Relaxed structures from a DFT study of AlHMe2 adsorbed on bare Ge(100), with buckled dimers (p(2×2))

They can include metastable forms and reference structures, such as a clean host or a free molecule. Learned potentials proposed many of the starting structures, and made any amorphous part.

A slab (AlC2Ge56H23), relaxed in r2SCAN+rVV10 with the first 32 atoms held:
82
Lattice="11.3135 0 0 0 11.3135 0 0 0 31" pbc="T T F"
H 3.683 0.842 5.007
H 9.322 0.855 5
H 4.815 1.974 5.007
H 10.459 1.992 5
H 0.855 3.665 5
H 6.498 3.683 5.007
H 1.992 4.802 5
H 7.63 4.815 5.007
H 3.665 6.511 5
H 9.34 6.498 5.007
H 4.802 7.649 5
H 10.472 7.63 5.007
H 0.842 9.34 5.007
H 6.511 9.322 5
H 1.974 10.472 5.007
H 7.649 10.459 5
Ge 2.828 0 5.938
Ge 8.485 0 5.938
Ge 0 2.828 5.938
Ge 5.657 2.828 5.938
Ge 2.828 5.657 5.938
Ge 8.485 5.657 5.938
Ge 0 8.485 5.938
Ge 5.657 8.485 5.938
Ge 1.414 1.414 7.353
Ge 7.071 1.414 7.353
Ge 4.243 4.243 7.353
Ge 9.899 4.243 7.353
Ge 1.414 7.071 7.353
Ge 7.071 7.071 7.353
Ge 4.243 9.899 7.353
Ge 9.899 9.899 7.353
Ge 5.659 -0.001 8.765
Ge 11.301 0.007 8.761
Ge 8.53 2.788 8.761
Ge 2.788 2.869 8.76
Ge 0.022 5.637 8.755
Ge 5.648 5.67 8.759
Ge 2.865 8.442 8.763
Ge 8.438 8.533 8.754
Ge 4.213 1.443 10.097
Ge 7.075 4.211 10.079
Ge 9.886 7.087 10.052
Ge 1.44 9.892 10.089
Ge 9.931 1.403 10.264
Ge 1.401 4.256 10.27
Ge 4.251 7.04 10.261
Ge 7.051 9.922 10.258
Ge 8.501 5.655 11.424
Ge 11.302 8.474 11.445
Ge 5.673 2.819 11.479
Ge 2.84 11.294 11.48
Ge 8.46 0.043 11.706
Ge 0.037 2.808 11.744
Ge 2.848 5.621 11.743
Ge 5.617 8.509 11.696
Ge 7.024 1.54 13.043
Ge 9.729 4.19 13.038
Ge 7.149 7.044 12.958
Ge 1.47 7.242 13.045
Ge 9.929 9.841 12.994
Ge 4.128 9.947 13.04
Ge 1.637 1.457 13.108
Ge 4.205 4.029 13.108
Ge 6.349 4.907 13.835
Ge 0.769 10.627 13.847
Ge 10.706 6.265 13.874
Ge 5.173 0.488 14.265
Ge 8.95 8.021 14.335
Ge 8.041 3.229 14.632
Ge 2.443 8.929 14.631
Ge 3.355 2.309 14.781
H 6.801 10.243 15.292
C 6.076 10.894 15.817
H 5.582 7.516 16.087
H 5.371 10.297 16.395
H 6.613 0.279 16.457
Al 7.853 8.615 16.502
C 6.312 7.494 16.902
H 6.62 6.449 17.023
H 8.618 9.571 17.502
H 5.797 7.794 17.818

A slab (AlC2Ge56H23), relaxed in r2SCAN+rVV10 with the first 32 atoms held:
82
Lattice="11.3135 0 0 0 11.3135 0 0 0 31" pbc="T T F"
H 3.683 0.842 5.007
H 9.322 0.855 5
H 4.815 1.974 5.007
H 10.459 1.992 5
H 0.855 3.665 5
H 6.498 3.683 5.007
H 1.992 4.802 5
H 7.63 4.815 5.007
H 3.665 6.511 5
H 9.34 6.498 5.007
H 4.802 7.649 5
H 10.472 7.63 5.007
H 0.842 9.34 5.007
H 6.511 9.322 5
H 1.974 10.472 5.007
H 7.649 10.459 5
Ge 2.828 0 5.938
Ge 8.485 0 5.938
Ge 0 2.828 5.938
Ge 5.657 2.828 5.938
Ge 2.828 5.657 5.938
Ge 8.485 5.657 5.938
Ge 0 8.485 5.938
Ge 5.657 8.485 5.938
Ge 1.414 1.414 7.353
Ge 7.071 1.414 7.353
Ge 4.243 4.243 7.353
Ge 9.899 4.243 7.353
Ge 1.414 7.071 7.353
Ge 7.071 7.071 7.353
Ge 4.243 9.899 7.353
Ge 9.899 9.899 7.353
Ge 11.306 0.012 8.761
Ge 8.525 2.784 8.761
Ge 2.781 2.875 8.754
Ge 0.001 5.655 8.765
Ge 5.644 5.666 8.759
Ge 2.872 8.449 8.763
Ge 8.444 8.526 8.761
Ge 5.677 11.292 8.756
Ge 4.227 1.428 10.052
Ge 7.102 4.238 10.08
Ge 9.871 7.1 10.097
Ge 1.422 9.873 10.088
Ge 9.91 1.381 10.264
Ge 1.391 4.262 10.258
Ge 4.274 7.062 10.261
Ge 7.057 9.912 10.27
Ge 2.84 0.011 11.444
Ge 5.658 2.813 11.425
Ge 8.494 5.64 11.478
Ge 0.02 8.473 11.48
Ge 11.27 2.852 11.705
Ge 2.805 5.696 11.696
Ge 5.692 8.465 11.743
Ge 8.505 11.276 11.744
Ge 1.472 1.383 12.993
Ge 7.123 1.584 13.039
Ge 4.269 4.164 12.96
Ge 9.773 4.289 13.041
Ge 1.367 7.185 13.04
Ge 4.071 9.843 13.045
Ge 7.285 7.107 13.108
Ge 9.856 9.675 13.108
Ge 6.406 4.963 13.835
Ge 0.686 10.543 13.847
Ge 5.047 0.607 13.874
Ge 3.291 2.363 14.335
Ge 10.826 6.138 14.264
Ge 8.085 3.272 14.631
Ge 2.385 8.869 14.631
Ge 9.005 7.957 14.781
H 1.069 4.507 15.287
C 0.419 5.23 15.815
H 3.775 5.725 16.123
H 1.016 5.932 16.396
Al 2.681 3.447 16.504
H 11.032 4.692 16.451
C 3.8 4.983 16.928
H 4.846 4.676 17.043
H 1.716 2.672 17.488
H 3.498 5.483 17.851

A slab (AlC2Ge56H23), relaxed in r2SCAN+rVV10 with the first 32 atoms held:
82
Lattice="11.3135 0 0 0 11.3135 0 0 0 31" pbc="T T F"
H 3.683 0.842 5.007
H 9.322 0.855 5
H 4.815 1.974 5.007
H 10.459 1.992 5
H 0.855 3.665 5
H 6.498 3.683 5.007
H 1.992 4.802 5
H 7.63 4.815 5.007
H 3.665 6.511 5
H 9.34 6.498 5.007
H 4.802 7.649 5
H 10.472 7.63 5.007
H 0.842 9.34 5.007
H 6.511 9.322 5
H 1.974 10.472 5.007
H 7.649 10.459 5
Ge 2.828 0 5.938
Ge 8.485 0 5.938
Ge 0 2.828 5.938
Ge 5.657 2.828 5.938
Ge 2.828 5.657 5.938
Ge 8.485 5.657 5.938
Ge 0 8.485 5.938
Ge 5.657 8.485 5.938
Ge 1.414 1.414 7.353
Ge 7.071 1.414 7.353
Ge 4.243 4.243 7.353
Ge 9.899 4.243 7.353
Ge 1.414 7.071 7.353
Ge 7.071 7.071 7.353
Ge 4.243 9.899 7.353
Ge 9.899 9.899 7.353
Ge 11.306 0.007 8.764
Ge 8.518 2.796 8.76
Ge 2.786 2.87 8.757
Ge 0.015 5.648 8.756
Ge 5.646 5.668 8.764
Ge 2.875 8.438 8.764
Ge 8.444 8.527 8.758
Ge 5.666 11.298 8.756
Ge 4.223 1.429 10.07
Ge 7.086 4.228 10.094
Ge 9.885 7.09 10.071
Ge 1.44 9.874 10.086
Ge 9.912 1.402 10.252
Ge 1.403 4.27 10.259
Ge 4.263 7.05 10.277
Ge 7.043 9.91 10.26
Ge 2.828 0.007 11.467
Ge 5.614 2.845 11.451
Ge 8.469 5.699 11.452
Ge 11.307 8.486 11.467
Ge 0.002 2.831 11.701
Ge 2.833 5.649 11.741
Ge 5.665 8.48 11.741
Ge 8.482 11.312 11.701
Ge 7.025 1.519 13.003
Ge 9.795 4.288 13.004
Ge 1.556 1.452 13.053
Ge 4.23 4.072 13.059
Ge 7.241 7.084 13.06
Ge 1.448 7.232 13.066
Ge 9.861 9.758 13.053
Ge 4.081 9.865 13.066
Ge 0.688 10.626 13.834
Ge 4.896 0.7 13.873
Ge 10.613 6.417 13.873
Ge 6.224 5.089 14.085
Ge 8.03 3.283 14.383
Ge 3.225 2.419 14.677
Ge 8.895 8.089 14.677
Ge 2.376 8.937 14.673
H 5.964 5.344 15.667
Al 7.221 4.08 16.596
H 5.484 2.171 16.818
H 9.058 5.89 16.824
C 5.945 2.902 17.485
C 8.386 5.356 17.499
H 5.135 3.467 17.955
H 7.81 6.108 18.045
H 9.007 4.826 18.229
H 6.459 2.348 18.277

A slab (AlC2Ge56H23), relaxed in r2SCAN+rVV10 with the first 32 atoms held:
82
Lattice="11.3135 0 0 0 11.3135 0 0 0 31" pbc="T T F"
H 3.683 0.842 5.007
H 9.322 0.855 5
H 4.815 1.974 5.007
H 10.459 1.992 5
H 0.855 3.665 5
H 6.498 3.683 5.007
H 1.992 4.802 5
H 7.63 4.815 5.007
H 3.665 6.511 5
H 9.34 6.498 5.007
H 4.802 7.649 5
H 10.472 7.63 5.007
H 0.842 9.34 5.007
H 6.511 9.322 5
H 1.974 10.472 5.007
H 7.649 10.459 5
Ge 2.828 0 5.938
Ge 8.485 0 5.938
Ge 0 2.828 5.938
Ge 5.657 2.828 5.938
Ge 2.828 5.657 5.938
Ge 8.485 5.657 5.938
Ge 0 8.485 5.938
Ge 5.657 8.485 5.938
Ge 1.414 1.414 7.353
Ge 7.071 1.414 7.353
Ge 4.243 4.243 7.353
Ge 9.899 4.243 7.353
Ge 1.414 7.071 7.353
Ge 7.071 7.071 7.353
Ge 4.243 9.899 7.353
Ge 9.899 9.899 7.353
Ge 11.306 0.011 8.758
Ge 8.526 2.783 8.76
Ge 2.788 2.872 8.761
Ge 0.014 5.655 8.757
Ge 5.647 5.667 8.76
Ge 2.874 8.435 8.762
Ge 8.441 8.524 8.76
Ge 5.661 11.306 8.763
Ge 4.241 1.461 10.093
Ge 7.117 4.251 10.08
Ge 9.902 7.11 10.082
Ge 1.457 9.897 10.075
Ge 9.913 1.387 10.258
Ge 1.385 4.257 10.257
Ge 4.262 7.04 10.272
Ge 7.027 9.897 10.256
Ge 2.843 0.02 11.468
Ge 5.688 2.858 11.468
Ge 8.51 5.69 11.461
Ge 0.01 8.529 11.466
Ge 11.296 2.838 11.709
Ge 2.806 5.654 11.729
Ge 5.651 8.457 11.74
Ge 8.451 11.304 11.689
Ge 1.523 1.429 13.032
Ge 7.075 1.54 13.038
Ge 7.221 7.03 13.032
Ge 4.214 4.032 13.063
Ge 9.713 4.183 13.057
Ge 1.39 7.227 13.057
Ge 9.805 9.747 13.052
Ge 4.053 9.823 13.06
Ge 4.935 0.64 13.794
Ge 10.565 6.333 13.833
Ge 0.611 10.631 13.825
Ge 6.372 4.989 14.173
H 4.349 7.373 14.362
Ge 3.257 2.298 14.645
Ge 8.884 8.025 14.646
Ge 8.077 3.147 14.694
Ge 2.317 8.953 14.667
Al 4.098 5.931 14.962
H 1.772 5.083 15.628
C 2.654 5.43 16.171
C 5.948 5.594 16.176
H 6.978 5.912 16.354
H 5.377 6.467 16.541
H 5.726 4.732 16.802
H 2.363 6.309 16.755
H 2.945 4.633 16.858

A slab (AlC2Ge56H23), relaxed in r2SCAN+rVV10 with the first 32 atoms held:
82
Lattice="11.3135 0 0 0 11.3135 0 0 0 31" pbc="T T F"
H 3.683 0.842 5.007
H 9.322 0.855 5
H 4.815 1.974 5.007
H 10.459 1.992 5
H 0.855 3.665 5
H 6.498 3.683 5.007
H 1.992 4.802 5
H 7.63 4.815 5.007
H 3.665 6.511 5
H 9.34 6.498 5.007
H 4.802 7.649 5
H 10.472 7.63 5.007
H 0.842 9.34 5.007
H 6.511 9.322 5
H 1.974 10.472 5.007
H 7.649 10.459 5
Ge 2.828 0 5.938
Ge 8.485 0 5.938
Ge 0 2.828 5.938
Ge 5.657 2.828 5.938
Ge 2.828 5.657 5.938
Ge 8.485 5.657 5.938
Ge 0 8.485 5.938
Ge 5.657 8.485 5.938
Ge 1.414 1.414 7.353
Ge 7.071 1.414 7.353
Ge 4.243 4.243 7.353
Ge 9.899 4.243 7.353
Ge 1.414 7.071 7.353
Ge 7.071 7.071 7.353
Ge 4.243 9.899 7.353
Ge 9.899 9.899 7.353
Ge 11.303 0.014 8.758
Ge 8.524 2.788 8.755
Ge 2.785 2.871 8.759
Ge 0.004 5.657 8.763
Ge 5.649 5.661 8.766
Ge 2.875 8.44 8.757
Ge 8.444 8.527 8.765
Ge 5.672 11.292 8.757
Ge 4.242 1.438 10.064
Ge 7.112 4.229 10.09
Ge 9.871 7.091 10.098
Ge 1.436 9.88 10.072
Ge 9.909 1.394 10.253
Ge 1.391 4.268 10.257
Ge 4.264 7.054 10.262
Ge 7.044 9.909 10.272
Ge 2.838 0.013 11.437
Ge 5.649 2.834 11.446
Ge 8.461 5.692 11.492
Ge 0.007 8.5 11.47
Ge 8.473 0.01 11.718
Ge 11.262 2.871 11.702
Ge 2.819 5.664 11.714
Ge 5.674 8.454 11.741
Ge 1.46 1.387 12.98
Ge 4.339 4.19 12.981
Ge 4.068 9.844 13.029
Ge 7.135 1.622 13.055
Ge 9.698 4.221 13.078
Ge 7.172 7.009 13.093
Ge 1.422 7.219 13.056
Ge 9.821 9.73 13.065
Ge 5.072 0.599 13.817
Ge 10.585 6.356 13.838
Ge 0.648 10.567 13.859
Ge 3.336 2.323 14.272
Ge 6.204 5.089 14.307
Ge 8.02 3.295 14.721
Ge 8.881 8.023 14.654
Ge 2.384 8.914 14.668
H 0.564 4.283 15.93
H 1.795 5.537 15.875
H 4.584 6.258 15.938
C 5.47 5.633 16.067
C 1.455 4.663 16.442
Al 2.857 3.309 16.472
H 6.217 6.193 16.631
H 5.221 4.742 16.654
H 1.163 5.004 17.437
H 3.655 2.871 17.768

A slab (AlC2Ge56H23), relaxed in r2SCAN+rVV10 with the first 32 atoms held:
82
Lattice="11.3135 0 0 0 11.3135 0 0 0 31" pbc="T T F"
H 3.683 0.842 5.007
H 9.322 0.855 5
H 4.815 1.974 5.007
H 10.459 1.992 5
H 0.855 3.665 5
H 6.498 3.683 5.007
H 1.992 4.802 5
H 7.63 4.815 5.007
H 3.665 6.511 5
H 9.34 6.498 5.007
H 4.802 7.649 5
H 10.472 7.63 5.007
H 0.842 9.34 5.007
H 6.511 9.322 5
H 1.974 10.472 5.007
H 7.649 10.459 5
Ge 2.828 0 5.938
Ge 8.485 0 5.938
Ge 0 2.828 5.938
Ge 5.657 2.828 5.938
Ge 2.828 5.657 5.938
Ge 8.485 5.657 5.938
Ge 0 8.485 5.938
Ge 5.657 8.485 5.938
Ge 1.414 1.414 7.353
Ge 7.071 1.414 7.353
Ge 4.243 4.243 7.353
Ge 9.899 4.243 7.353
Ge 1.414 7.071 7.353
Ge 7.071 7.071 7.353
Ge 4.243 9.899 7.353
Ge 9.899 9.899 7.353
Ge 11.303 0.014 8.758
Ge 8.524 2.788 8.755
Ge 2.785 2.871 8.758
Ge 0.004 5.657 8.764
Ge 5.649 5.661 8.766
Ge 2.875 8.441 8.757
Ge 8.444 8.527 8.765
Ge 5.672 11.292 8.757
Ge 4.242 1.437 10.063
Ge 7.112 4.229 10.091
Ge 9.87 7.09 10.098
Ge 1.435 9.88 10.072
Ge 9.909 1.394 10.253
Ge 1.391 4.268 10.257
Ge 4.264 7.054 10.262
Ge 7.044 9.908 10.272
Ge 2.837 0.012 11.437
Ge 5.648 2.833 11.445
Ge 8.46 5.692 11.493
Ge 0.006 8.5 11.47
Ge 8.473 0.009 11.718
Ge 11.263 2.87 11.702
Ge 2.819 5.664 11.714
Ge 5.674 8.453 11.742
Ge 1.46 1.388 12.98
Ge 4.339 4.189 12.98
Ge 4.067 9.844 13.029
Ge 7.135 1.621 13.054
Ge 9.699 4.221 13.078
Ge 7.171 7.008 13.094
Ge 1.422 7.219 13.056
Ge 9.821 9.73 13.065
Ge 5.072 0.599 13.816
Ge 10.586 6.356 13.839
Ge 0.648 10.567 13.86
Ge 3.337 2.324 14.273
Ge 6.203 5.088 14.307
Ge 8.02 3.294 14.72
Ge 8.881 8.023 14.654
Ge 2.384 8.914 14.667
H 1.776 5.509 15.836
H 4.575 6.242 15.94
H 0.549 4.26 15.992
C 5.465 5.623 16.068
Al 2.861 3.304 16.476
C 1.46 4.659 16.451
H 6.208 6.187 16.634
H 5.223 4.728 16.652
H 1.208 5.038 17.443
H 3.658 2.856 17.77

A slab (AlC2Ge56H23), relaxed in r2SCAN+rVV10 with the first 32 atoms held:
82
Lattice="11.3135 0 0 0 11.3135 0 0 0 31" pbc="T T F"
H 3.683 0.842 5.007
H 9.322 0.855 5
H 4.815 1.974 5.007
H 10.459 1.992 5
H 0.855 3.665 5
H 6.498 3.683 5.007
H 1.992 4.802 5
H 7.63 4.815 5.007
H 3.665 6.511 5
H 9.34 6.498 5.007
H 4.802 7.649 5
H 10.472 7.63 5.007
H 0.842 9.34 5.007
H 6.511 9.322 5
H 1.974 10.472 5.007
H 7.649 10.459 5
Ge 2.828 0 5.938
Ge 8.485 0 5.938
Ge 0 2.828 5.938
Ge 5.657 2.828 5.938
Ge 2.828 5.657 5.938
Ge 8.485 5.657 5.938
Ge 0 8.485 5.938
Ge 5.657 8.485 5.938
Ge 1.414 1.414 7.353
Ge 7.071 1.414 7.353
Ge 4.243 4.243 7.353
Ge 9.899 4.243 7.353
Ge 1.414 7.071 7.353
Ge 7.071 7.071 7.353
Ge 4.243 9.899 7.353
Ge 9.899 9.899 7.353
Ge 11.304 0.006 8.76
Ge 8.519 2.785 8.762
Ge 2.785 2.875 8.758
Ge 5.644 5.663 8.761
Ge 11.311 5.662 8.767
Ge 2.871 8.433 8.753
Ge 8.446 8.528 8.766
Ge 5.688 11.299 8.753
Ge 4.232 1.421 10.049
Ge 7.076 4.214 10.092
Ge 9.875 7.105 10.114
Ge 1.415 9.843 10.07
Ge 9.913 1.396 10.256
Ge 1.39 4.276 10.255
Ge 4.266 7.051 10.26
Ge 7.069 9.927 10.274
Ge 2.846 11.285 11.379
Ge 5.614 2.825 11.476
Ge 8.467 5.648 11.476
Ge 11.275 8.523 11.518
Ge 8.512 0.003 11.748
Ge 11.299 2.849 11.695
Ge 2.788 5.702 11.722
Ge 5.657 8.494 11.711
Ge 1.543 1.352 12.87
Ge 4.059 9.855 13.021
Ge 7.128 1.602 13.052
Ge 4.229 4.181 13.053
Ge 9.755 4.24 13.063
Ge 7.237 7.143 13.065
Ge 1.449 7.282 13.094
Ge 9.934 9.811 13.13
Ge 5.035 0.627 13.788
Ge 10.627 6.392 13.841
Ge 6.388 5.008 13.876
Ge 0.661 10.785 14.184
Ge 3.294 2.297 14.365
Ge 8.06 3.289 14.681
Ge 8.943 8.075 14.676
Ge 2.416 8.966 14.722
H 11.296 3.428 15.52
H 0.401 0.216 15.595
Al 1.698 1.663 16.245
C 0.345 3.047 16.479
H 10.791 2.695 17.043
H 0.775 3.896 17.021
H 3.074 10.998 17.145
C 2.513 0.511 17.589
H 3.212 1.087 18.204
H 1.761 0.077 18.254

A slab (AlC2Ge56H23), relaxed in r2SCAN+rVV10 with the first 32 atoms held:
82
Lattice="11.3135 0 0 0 11.3135 0 0 0 31" pbc="T T F"
H 3.683 0.842 5.007
H 9.322 0.855 5
H 4.815 1.974 5.007
H 10.459 1.992 5
H 0.855 3.665 5
H 6.498 3.683 5.007
H 1.992 4.802 5
H 7.63 4.815 5.007
H 3.665 6.511 5
H 9.34 6.498 5.007
H 4.802 7.649 5
H 10.472 7.63 5.007
H 0.842 9.34 5.007
H 6.511 9.322 5
H 1.974 10.472 5.007
H 7.649 10.459 5
Ge 2.828 0 5.938
Ge 8.485 0 5.938
Ge 0 2.828 5.938
Ge 5.657 2.828 5.938
Ge 2.828 5.657 5.938
Ge 8.485 5.657 5.938
Ge 0 8.485 5.938
Ge 5.657 8.485 5.938
Ge 1.414 1.414 7.353
Ge 7.071 1.414 7.353
Ge 4.243 4.243 7.353
Ge 9.899 4.243 7.353
Ge 1.414 7.071 7.353
Ge 7.071 7.071 7.353
Ge 4.243 9.899 7.353
Ge 9.899 9.899 7.353
Ge 11.302 0.011 8.764
Ge 8.532 2.782 8.764
Ge 2.787 2.871 8.757
Ge 0.009 5.642 8.756
Ge 5.649 5.664 8.764
Ge 2.861 8.452 8.76
Ge 8.442 8.526 8.758
Ge 5.671 11.305 8.756
Ge 4.228 1.433 10.07
Ge 7.096 4.217 10.087
Ge 9.88 7.085 10.07
Ge 1.428 9.885 10.094
Ge 9.92 1.393 10.276
Ge 1.387 4.254 10.259
Ge 4.255 7.059 10.252
Ge 7.059 9.927 10.259
Ge 2.811 0.043 11.451
Ge 5.649 2.829 11.468
Ge 8.484 5.664 11.468
Ge 11.271 8.501 11.451
Ge 0.007 2.824 11.741
Ge 2.825 5.655 11.701
Ge 5.658 8.488 11.701
Ge 8.489 11.306 11.74
Ge 1.368 7.177 13.004
Ge 4.138 9.947 13.003
Ge 1.584 1.427 13.06
Ge 7.105 1.576 13.066
Ge 4.204 4.102 13.053
Ge 9.738 4.21 13.066
Ge 7.212 7.11 13.053
Ge 9.885 9.729 13.058
Ge 6.344 4.97 13.834
Ge 4.957 0.761 13.874
Ge 10.553 6.358 13.873
Ge 0.565 10.746 14.083
Ge 2.373 8.942 14.383
Ge 3.238 2.433 14.677
Ge 8.033 3.282 14.673
Ge 8.881 8.076 14.678
H 0.303 11.002 15.665
Al 1.555 9.734 16.594
H 3.389 0.232 16.836
H 11.166 7.794 16.808
C 0.278 8.549 17.472
C 2.711 11.012 17.506
H 10.756 9.105 17.907
H 2.129 0.452 18.044
H 3.324 10.485 18.244
H 0.781 8.021 18.289

A slab (AlC2Ge56H23), relaxed in r2SCAN+rVV10 with the first 32 atoms held:
82
Lattice="11.3135 0 0 0 11.3135 0 0 0 31" pbc="T T F"
H 3.683 0.842 5.007
H 9.322 0.855 5
H 4.815 1.974 5.007
H 10.459 1.992 5
H 0.855 3.665 5
H 6.498 3.683 5.007
H 1.992 4.802 5
H 7.63 4.815 5.007
H 3.665 6.511 5
H 9.34 6.498 5.007
H 4.802 7.649 5
H 10.472 7.63 5.007
H 0.842 9.34 5.007
H 6.511 9.322 5
H 1.974 10.472 5.007
H 7.649 10.459 5
Ge 2.828 0 5.938
Ge 8.485 0 5.938
Ge 0 2.828 5.938
Ge 5.657 2.828 5.938
Ge 2.828 5.657 5.938
Ge 8.485 5.657 5.938
Ge 0 8.485 5.938
Ge 5.657 8.485 5.938
Ge 1.414 1.414 7.353
Ge 7.071 1.414 7.353
Ge 4.243 4.243 7.353
Ge 9.899 4.243 7.353
Ge 1.414 7.071 7.353
Ge 7.071 7.071 7.353
Ge 4.243 9.899 7.353
Ge 9.899 9.899 7.353
Ge 11.306 0.011 8.758
Ge 8.526 2.783 8.76
Ge 2.788 2.872 8.761
Ge 0.015 5.655 8.757
Ge 5.647 5.667 8.76
Ge 2.874 8.435 8.762
Ge 8.441 8.524 8.76
Ge 5.661 11.306 8.763
Ge 4.241 1.462 10.093
Ge 7.118 4.251 10.08
Ge 9.903 7.11 10.081
Ge 1.457 9.897 10.075
Ge 9.913 1.387 10.258
Ge 1.385 4.257 10.258
Ge 4.261 7.039 10.272
Ge 7.026 9.897 10.256
Ge 2.843 0.02 11.469
Ge 5.689 2.859 11.469
Ge 8.511 5.69 11.46
Ge 0.01 8.529 11.466
Ge 11.296 2.838 11.71
Ge 2.806 5.654 11.73
Ge 5.65 8.457 11.74
Ge 8.451 11.304 11.689
Ge 1.524 1.43 13.033
Ge 7.075 1.539 13.038
Ge 7.221 7.03 13.031
Ge 4.214 4.031 13.064
Ge 9.713 4.182 13.056
Ge 1.39 7.227 13.057
Ge 9.805 9.747 13.051
Ge 4.052 9.822 13.06
Ge 4.935 0.638 13.793
Ge 10.564 6.333 13.832
Ge 0.612 10.631 13.824
Ge 6.373 4.988 14.173
H 4.348 7.375 14.364
Ge 3.259 2.296 14.646
Ge 8.883 8.024 14.645
Ge 8.077 3.147 14.693
Ge 2.316 8.953 14.667
Al 4.101 5.934 14.963
H 1.782 5.061 15.625
C 2.658 5.424 16.169
C 5.948 5.596 16.175
H 6.977 5.915 16.354
H 5.375 6.468 16.542
H 2.351 6.303 16.745
H 5.726 4.733 16.802
H 2.956 4.637 16.863

A slab (AlC2Ge56H23), relaxed in r2SCAN+rVV10 with the first 32 atoms held:
82
Lattice="11.3135 0 0 0 11.3135 0 0 0 31" pbc="T T F"
H 3.683 0.842 5.007
H 9.322 0.855 5
H 4.815 1.974 5.007
H 10.459 1.992 5
H 0.855 3.665 5
H 6.498 3.683 5.007
H 1.992 4.802 5
H 7.63 4.815 5.007
H 3.665 6.511 5
H 9.34 6.498 5.007
H 4.802 7.649 5
H 10.472 7.63 5.007
H 0.842 9.34 5.007
H 6.511 9.322 5
H 1.974 10.472 5.007
H 7.649 10.459 5
Ge 2.828 0 5.938
Ge 8.485 0 5.938
Ge 0 2.828 5.938
Ge 5.657 2.828 5.938
Ge 2.828 5.657 5.938
Ge 8.485 5.657 5.938
Ge 0 8.485 5.938
Ge 5.657 8.485 5.938
Ge 1.414 1.414 7.353
Ge 7.071 1.414 7.353
Ge 4.243 4.243 7.353
Ge 9.899 4.243 7.353
Ge 1.414 7.071 7.353
Ge 7.071 7.071 7.353
Ge 4.243 9.899 7.353
Ge 9.899 9.899 7.353
Ge 11.304 0.015 8.756
Ge 8.526 2.786 8.757
Ge 2.781 2.876 8.764
Ge 0.011 5.646 8.764
Ge 5.642 5.666 8.756
Ge 2.871 8.444 8.757
Ge 8.452 8.518 8.761
Ge 5.664 11.306 8.764
Ge 4.217 1.44 10.087
Ge 7.085 4.224 10.071
Ge 9.885 7.086 10.094
Ge 1.433 9.885 10.07
Ge 9.926 1.404 10.259
Ge 1.393 4.264 10.277
Ge 4.253 7.044 10.259
Ge 7.058 9.912 10.252
Ge 5.663 2.828 11.468
Ge 8.502 5.615 11.452
Ge 0.042 8.47 11.451
Ge 2.829 11.307 11.468
Ge 8.488 0.003 11.701
Ge 11.305 2.834 11.742
Ge 2.823 5.665 11.741
Ge 5.654 8.483 11.701
Ge 7.174 7.025 13.002
Ge 9.944 9.795 13.002
Ge 1.575 1.448 13.066
Ge 7.108 1.556 13.053
Ge 4.208 4.082 13.066
Ge 9.729 4.231 13.062
Ge 1.426 7.242 13.06
Ge 4.1 9.861 13.054
Ge 4.968 0.687 13.834
Ge 6.356 4.897 13.874
Ge 0.759 10.614 13.873
Ge 10.745 6.227 14.087
Ge 8.937 8.031 14.38
Ge 3.28 2.376 14.673
Ge 8.074 3.225 14.677
Ge 2.43 8.895 14.679
H 11.004 5.976 15.67
Al 9.751 7.252 16.596
H 7.954 5.405 16.84
H 0.105 9.221 16.807
C 8.594 5.979 17.513
C 11.024 8.447 17.468
H 0.566 7.904 17.877
H 9.174 5.261 18.099
H 7.941 6.516 18.208
H 10.526 8.951 18.303
